Relaxed structures from a DFT study of interstitial F in amorphous In-Ga-Zn oxide (In:Ga:Zn = 2:3:1)

They can include metastable forms and reference structures, such as a clean host or a free molecule. Learned potentials proposed many of the starting structures, and made any amorphous part.

A periodic cell (FGa36In24O102Zn12, charge -1), relaxed in r2SCAN:
175
Lattice="12.9819 0 0 0 12.9819 0 0 0 12.9819" pbc="T T T"
In 10.655 0.172 0.021
O 8.555 12.745 0.002
O 0.374 9.575 0.133
Ga 8.619 4.725 0.292
O 12.553 12.555 0.405
Ga 2.859 3.221 0.526
O 2.32 12.122 0.56
O 3.608 9.042 0.717
O 7.077 3.803 0.781
O 7.019 10.837 0.871
Ga 0.358 6.101 1.03
O 6.589 7.92 1.032
Ga 8.83 10.6 0.982
In 1.104 0.797 1.132
O 12.812 2.516 1.077
O 1.762 4.647 1.135
O 11.765 7.254 1.177
In 11.445 9.289 1.218
O 10.08 4.229 1.294
Ga 3.239 5.795 1.326
In 6.783 12.901 1.301
O 4.294 4.17 1.366
O 9.307 8.84 1.423
In 3.901 11.051 1.439
Zn 1.732 9.068 1.463
Ga 4.979 8.302 1.787
O 2.816 1.886 1.922
O 1.674 7.188 1.855
O 10.34 1.111 1.959
Ga 5.875 3.924 2.2
O 4.903 12.666 2.225
Ga 7.976 7.868 2.259
Ga 9.883 2.82 2.461
O 4.3 6.775 2.483
Ga 12.825 3.453 2.612
O 12.559 5.256 2.568
O 8.489 6.119 2.569
In 10.63 6.194 2.57
O 9.722 11.184 2.591
Ga 4.207 1.228 2.92
O 5.041 9.789 2.866
O 12.596 9.947 2.927
O 7.957 0.341 3.05
O 2.46 10.341 3.01
O 0.872 0.018 3.137
O 5.743 2.262 3.08
Ga 9.768 12.887 3.218
O 8.347 3.129 3.473
Ga 0.9 11.196 3.472
O 6.174 5.032 3.608
O 11.268 3.092 3.692
Zn 1.585 7.124 3.782
O 7.893 8.809 3.843
O 10.74 7.973 3.919
O 0.979 2.918 3.978
Zn 9.461 9.894 4.042
Ga 7.194 1.64 4.125
Ga 8 4.907 4.098
O 2.445 5.478 4.294
Ga 1.558 1.222 4.373
Ga 3.984 9.8 4.368
In 4.458 6.197 4.479
O 3.396 1.08 4.588
O 9.871 5.406 4.604
Ga 12.119 9.076 4.555
O 3.294 8.114 4.752
O 10.588 0.106 4.869
O 6.041 0.231 4.889
Ga 1.345 4.337 5.147
O 0.471 7.976 5.113
Ga 11.12 4.178 5.183
O 0.607 10.975 5.303
O 6.086 7.309 5.386
O 10.893 10.219 5.408
Zn 9.957 7.173 5.516
O 5.657 10.097 5.511
Ga 7.149 8.821 5.551
O 12.672 4.997 5.721
O 8.165 10.707 5.811
Ga 6.656 11.735 5.762
Zn 12.035 12.067 5.761
O 0.878 0.509 5.934
O 7.862 1.885 5.89
O 7.516 4.689 5.969
O 3.151 10.619 5.972
In 4.722 0.978 6.34
In 9.795 1.318 6.36
O 4.645 5.278 6.378
In 2.077 8.541 6.396
O 2.092 3.444 6.544
Ga 1.883 11.949 6.469
O 10.483 3.252 6.63
Ga 6.365 5.979 6.597
O 8.507 7.949 6.589
Ga 7.27 3.183 7.108
In 9.782 10.784 7.167
O 1.816 6.446 7.338
O 10.895 7.178 7.259
O 3.061 0.347 7.396
O 5.801 12.23 7.364
O 5.531 2.519 7.469
In 12.709 6.297 7.541
In 4.718 10.256 7.5
In 1.389 1.855 7.67
In 3.194 4.876 7.747
O 9.512 12.809 7.712
O 12.287 1.549 7.822
O 11.763 11.422 7.81
O 3.682 8.466 7.974
O 0.745 8.864 7.979
Ga 9.389 7.674 8.235
O 1.463 11.603 8.246
Ga 11.438 3.15 8.257
O 6.592 6.307 8.326
O 6.386 9.224 8.27
O 8.073 3.565 8.663
O 12.387 4.587 8.732
Ga 0.113 10.433 8.669
O 9.47 9.505 8.847
In 11.165 0.161 9.097
O 2.945 3.342 9.079
In 2.161 7.605 9.198
O 4.093 11.239 9.234
O 10.358 2.153 9.341
Zn 4.748 2.572 9.291
In 5.362 7.658 9.313
Zn 5.685 12.526 9.325
Ga 2.72 12.704 9.269
O 1.637 1.218 9.631
O 3.728 6.15 9.636
Zn 7.551 9.865 9.576
O 9.107 6.608 9.71
O 0.25 6.836 9.7
In 7.452 5.138 9.836
O 4.397 0.787 10.099
O 12.542 10.171 10.441
O 6.988 11.617 10.396
O 5.668 3.866 10.501
Ga 12.838 5.237 10.647
O 9.91 12.097 10.552
Ga 9.307 2.579 10.724
Ga 2.05 2.735 10.718
F 12.486 12.887 10.691
O 7.803 1.453 10.776
Ga 3.634 10.398 10.846
O 2.273 8.898 10.895
In 10.201 9.994 10.932
O 2.337 11.809 10.93
O 6.165 6.442 11.005
O 4.988 9.039 10.951
O 0.445 3.56 11.118
Ga 8.261 12.709 11.13
Ga 4.422 5.219 11.193
Ga 10.107 6.52 11.326
O 11.144 5.011 11.393
O 10.977 8.131 11.416
In 0.11 8.239 11.429
O 8.028 9.298 11.405
O 8.38 3.987 11.493
O 3.338 3.772 11.737
In 6.539 2.693 11.994
Zn 3.653 8.028 12.042
Zn 6.373 10.359 12.028
In 0.598 11.441 11.994
O 10.462 2.02 12.086
In 3.772 0.26 12.164
O 0.557 6.338 12.187
Zn 7.268 7.581 12.168
O 4.63 11.29 12.288
O 2.217 1.683 12.382
Zn 11.962 3.182 12.384
O 3.89 6.303 12.632
O 8.803 6.428 12.641
O 5.611 1.134 12.949
O 10.443 10.737 12.944

A periodic cell (FGa36In24O102Zn12, charge -1), relaxed in HSE06:
175
Lattice="12.9819 0 0 0 12.9819 0 0 0 12.9819" pbc="T T T"
O 8.583 12.732 0.001
In 10.658 0.187 0.062
O 0.367 9.583 0.122
Ga 8.624 4.715 0.272
O 12.567 12.587 0.357
Ga 2.864 3.233 0.529
O 2.331 12.13 0.55
O 3.62 9.053 0.72
O 7.076 3.803 0.766
O 7.031 10.851 0.855
Ga 0.36 6.116 1.039
Ga 8.838 10.606 0.982
In 1.127 0.794 1.119
O 12.841 2.508 1.088
O 1.774 4.666 1.129
O 6.589 7.927 1.052
O 11.764 7.267 1.207
In 11.449 9.289 1.216
O 10.057 4.234 1.306
Ga 3.253 5.8 1.317
In 6.781 12.895 1.288
O 4.297 4.174 1.375
O 9.311 8.854 1.445
Zn 1.737 9.072 1.445
In 3.889 11.06 1.443
Ga 4.977 8.312 1.8
O 2.821 1.892 1.917
O 1.67 7.199 1.859
O 10.332 1.123 1.974
Ga 5.883 3.923 2.193
O 4.902 12.675 2.205
Ga 7.98 7.878 2.271
Ga 9.877 2.834 2.473
O 12.544 5.245 2.544
O 4.286 6.787 2.493
Ga 12.828 3.45 2.617
O 8.505 6.143 2.604
In 10.632 6.199 2.582
O 9.699 11.2 2.597
Ga 4.21 1.231 2.912
O 5.016 9.801 2.873
O 12.563 9.974 2.929
O 7.943 0.359 3.025
O 2.442 10.339 2.996
O 0.891 0.021 3.121
O 5.737 2.269 3.085
Ga 9.747 12.896 3.22
O 8.339 3.134 3.472
Ga 0.892 11.2 3.464
O 6.174 5.038 3.592
O 11.271 3.097 3.69
Zn 1.613 7.132 3.787
O 10.74 7.965 3.938
O 7.884 8.818 3.851
O 0.983 2.923 3.984
Zn 9.457 9.894 4.038
Ga 7.183 1.638 4.118
Ga 7.995 4.911 4.099
O 2.445 5.479 4.324
Ga 1.567 1.223 4.359
Ga 3.976 9.794 4.381
In 4.461 6.188 4.479
Ga 12.112 9.078 4.547
O 3.405 1.087 4.579
O 9.873 5.39 4.615
O 3.298 8.111 4.769
O 10.567 0.111 4.866
O 6.053 0.217 4.901
O 0.488 8.014 5.095
Ga 11.122 4.167 5.188
Ga 1.343 4.334 5.162
O 0.6 11.006 5.292
O 6.083 7.299 5.388
O 10.884 10.214 5.414
Zn 9.964 7.153 5.531
O 5.65 10.08 5.524
Ga 7.149 8.807 5.556
O 12.667 4.993 5.728
O 8.154 10.694 5.837
Ga 6.643 11.712 5.772
Zn 12.004 12.043 5.757
O 0.896 0.525 5.924
O 7.86 1.894 5.874
O 7.49 4.689 5.959
O 3.142 10.616 5.971
In 4.72 0.956 6.332
In 9.77 1.312 6.35
O 4.629 5.283 6.382
In 2.073 8.525 6.404
Ga 1.876 11.951 6.465
O 10.502 3.215 6.623
O 2.06 3.456 6.58
Ga 6.35 5.977 6.603
O 8.504 7.93 6.596
Ga 7.248 3.182 7.09
In 9.775 10.773 7.173
O 10.908 7.173 7.273
O 3.064 0.339 7.386
O 5.527 2.492 7.449
O 1.797 6.446 7.354
O 5.786 12.21 7.362
In 4.705 10.241 7.505
In 12.7 6.265 7.566
In 1.381 1.832 7.653
In 3.183 4.889 7.749
O 9.522 12.8 7.689
O 12.297 1.54 7.848
O 11.749 11.406 7.81
O 3.672 8.46 7.971
O 0.769 8.883 7.99
Ga 9.396 7.669 8.235
O 1.444 11.63 8.24
Ga 11.434 3.131 8.261
O 6.564 6.296 8.331
O 6.363 9.22 8.293
O 8.041 3.572 8.64
O 12.356 4.58 8.745
Ga 0.115 10.442 8.67
O 9.462 9.497 8.841
In 11.15 0.15 9.081
O 2.989 3.388 9.1
In 2.158 7.616 9.202
O 4.076 11.231 9.228
O 10.345 2.141 9.338
Zn 4.761 2.57 9.282
In 5.356 7.654 9.321
Zn 5.676 12.504 9.325
Ga 2.718 12.707 9.266
O 1.678 1.251 9.612
O 3.725 6.174 9.648
Zn 7.551 9.865 9.577
O 9.101 6.597 9.7
O 0.261 6.83 9.706
In 7.447 5.131 9.825
O 4.404 0.78 10.098
O 12.549 10.162 10.439
O 6.994 11.622 10.402
O 5.679 3.858 10.517
O 9.905 12.064 10.522
F 12.504 12.866 10.63
Ga 2.08 2.757 10.711
Ga 12.836 5.247 10.662
O 7.836 1.447 10.809
Ga 9.336 2.567 10.751
Ga 3.626 10.4 10.845
O 2.274 8.895 10.899
O 4.985 9.044 10.948
In 10.19 9.983 10.94
O 2.33 11.809 10.925
O 6.17 6.438 10.998
O 0.475 3.58 11.116
Ga 8.281 12.697 11.132
Ga 4.429 5.223 11.189
Ga 10.102 6.515 11.312
O 11.146 5.019 11.393
O 10.974 8.127 11.392
In 0.102 8.244 11.423
O 8.03 9.296 11.406
O 8.394 3.977 11.483
O 3.349 3.785 11.748
In 6.554 2.687 11.989
Zn 3.661 8.034 12.044
Zn 6.367 10.369 12.02
In 0.591 11.439 11.974
O 10.505 2.007 12.086
In 3.781 0.261 12.154
O 0.533 6.357 12.198
Zn 7.266 7.574 12.177
O 4.617 11.293 12.284
O 2.246 1.691 12.377
Zn 12.018 3.151 12.376
O 3.907 6.309 12.632
O 8.803 6.418 12.631
O 5.633 1.123 12.931
O 10.451 10.724 12.948
